Relaxed surfaces of Ta3AlB8 (P6/mmm)

Miller indices refer to the conventional cell with roughly a = 3.0 Å, c = 13.5 Å. A slab's termination, or an adsorbate's site, needn't be the most stable one. Unless it was free, the lattice is the bulk crystal's, which may come from another functional.

A (10-14) slab (5 Al, 40 B and 15 Ta atoms), relaxed in r2SCAN:
60
Lattice="3.0438 0 0 0 17.0998 0 0 0 23.9653" pbc="T T F"
B 0 10.49 7.446
B 1.522 14.765 7.432
B 1.522 6.162 7.644
B 0 1.955 7.749
Al 1.522 3.622 7.837
B 1.522 9.853 7.776
Ta 1.522 12.303 7.841
B 0 14.124 7.762
Ta 0 8 7.919
Ta 0 16.495 7.908
B 1.522 1.292 8.148
B 0 5.594 8.194
B 1.522 8.804 9.541
B 0 13.033 9.496
B 1.522 0.201 9.619
B 0 4.526 9.608
Ta 0 10.607 9.849
Ta 1.522 14.839 9.84
Al 0 2.031 9.969
Ta 1.522 6.454 10.01
B 0 8.246 10.247
B 1.522 12.453 10.163
B 1.522 3.946 10.256
B 0 16.732 10.271
B 1.522 2.832 11.621
B 1.522 11.357 11.571
B 0 7.142 11.701
B 0 15.653 11.656
Ta 0 13.184 11.912
Al 1.522 0.423 11.983
Ta 1.522 8.973 11.983
Ta 0 4.762 12.053
B 0 2.293 12.309
B 0 10.805 12.264
B 1.522 15.115 12.344
B 1.522 6.589 12.394
B 0 1.214 13.695
B 0 9.7 13.718
B 1.522 14 13.709
B 1.522 5.494 13.802
Ta 1.522 11.492 13.955
Al 0 15.915 13.996
Ta 1.522 3.107 14.125
Ta 0 7.339 14.117
B 1.522 0.645 14.346
B 1.522 9.142 14.424
B 0 13.42 14.358
B 0 4.913 14.469
B 0 12.352 15.771
B 1.522 16.654 15.818
Ta 0 9.946 16.047
Ta 0 1.451 16.057
Ta 1.522 5.643 16.124
Al 1.522 14.324 16.128
B 0 3.822 16.203
B 1.522 8.093 16.19
B 0 15.991 16.216
B 1.522 11.784 16.321
B 1.522 3.182 16.533
B 0 7.456 16.519

A (11-20) slab (7 Al, 56 B and 21 Ta atoms), relaxed in r2SCAN:
84
Lattice="5.2719 0 0 0 13.4622 0 0 0 24.0313" pbc="T T F"
Al 0 6.731 7.287
B 1.769 1.674 7.37
B 3.503 1.674 7.37
B 1.769 11.788 7.37
B 3.503 11.788 7.37
Ta 0 0 7.455
Ta 0 3.373 7.516
B 1.77 5.011 7.469
B 3.502 5.011 7.469
B 1.77 8.451 7.469
B 3.502 8.451 7.469
Ta 0 10.089 7.516
Al 2.636 6.731 8.536
Ta 2.636 0 8.855
B 0.881 1.666 8.907
B 4.391 1.666 8.907
Ta 2.636 3.291 8.895
Ta 2.636 10.171 8.895
B 0.881 11.796 8.907
B 4.391 11.796 8.907
B 0.883 5.066 9.005
B 4.389 5.066 9.005
B 0.883 8.396 9.005
B 4.389 8.396 9.005
Al 0 6.731 10.441
Ta 0 0 10.467
B 1.757 1.657 10.462
B 3.515 1.657 10.462
Ta 0 3.292 10.481
B 1.76 5.059 10.516
B 3.512 5.059 10.516
B 1.76 8.403 10.516
B 3.512 8.403 10.516
Ta 0 10.17 10.481
B 1.757 11.806 10.462
B 3.515 11.806 10.462
Ta 2.636 0 12.016
B 0.878 1.655 12.016
B 4.394 1.655 12.016
Ta 2.636 3.267 12.016
B 0.879 5.061 12.016
B 4.393 5.061 12.016
Al 2.636 6.731 12.016
B 0.879 8.401 12.016
B 4.393 8.401 12.016
Ta 2.636 10.196 12.016
B 0.878 11.808 12.016
B 4.394 11.808 12.016
B 1.76 5.059 13.516
B 3.512 5.059 13.516
B 1.76 8.403 13.516
B 3.512 8.403 13.516
Ta 0 0 13.564
B 1.757 1.657 13.57
B 3.515 1.657 13.57
Ta 0 3.292 13.55
Al 0 6.731 13.59
Ta 0 10.17 13.55
B 1.757 11.806 13.57
B 3.515 11.806 13.57
B 0.883 5.066 15.026
B 4.389 5.066 15.026
B 0.883 8.396 15.026
B 4.389 8.396 15.026
B 0.881 1.666 15.124
B 4.391 1.666 15.124
Ta 2.636 3.291 15.136
Ta 2.636 10.171 15.136
B 0.881 11.796 15.124
B 4.391 11.796 15.124
Ta 2.636 0 15.176
Al 2.636 6.731 15.496
Ta 0 3.373 16.515
Ta 0 10.089 16.515
Ta 0 0 16.576
B 1.77 5.011 16.562
B 3.502 5.011 16.562
B 1.77 8.451 16.562
B 3.502 8.451 16.562
B 1.769 1.674 16.661
B 3.503 1.674 16.661
Al 0 6.731 16.744
B 1.769 11.788 16.661
B 3.503 11.788 16.661
